Relaxed surfaces of LaMn2Si2 (I4/mmm)

Miller indices refer to the conventional cell with roughly a = 4.1 Å, c = 10.6 Å. A slab's termination, or an adsorbate's site, needn't be the most stable one. Unless it was free, the lattice is the bulk crystal's, which may come from another functional.

A (001) slab with N added as an adsorbate (La4Mn8NSi8, net moment 0.2 μB), relaxed in RPBE with the first 12 atoms held:
21
Lattice="4.18 4.18 0 -4.18 4.18 0 0 0 24.8233" pbc="T T F"
Si -2.09 2.09 6.879
Si 2.09 2.09 6.879
Mn 0 2.09 7.988
Mn -2.09 4.18 7.988
Mn 2.09 4.18 7.988
Mn 0 6.27 7.988
Si 0 0 9.25
Si 0 4.18 9.25
La -2.09 2.09 10.524
La 2.09 2.09 10.524
Si 0 0 11.799
Si 0 4.18 11.799
Mn -2.084 4.198 13.144
Mn 2.096 4.162 13.144
Mn -0.035 6.27 13.071
Mn 0.017 2.09 13.177
Si 2.088 6.27 14.484
Si -2.08 6.27 14.586
La 0.156 4.353 15.728
La 0.156 8.187 15.728
N 1.479 6.27 16.194
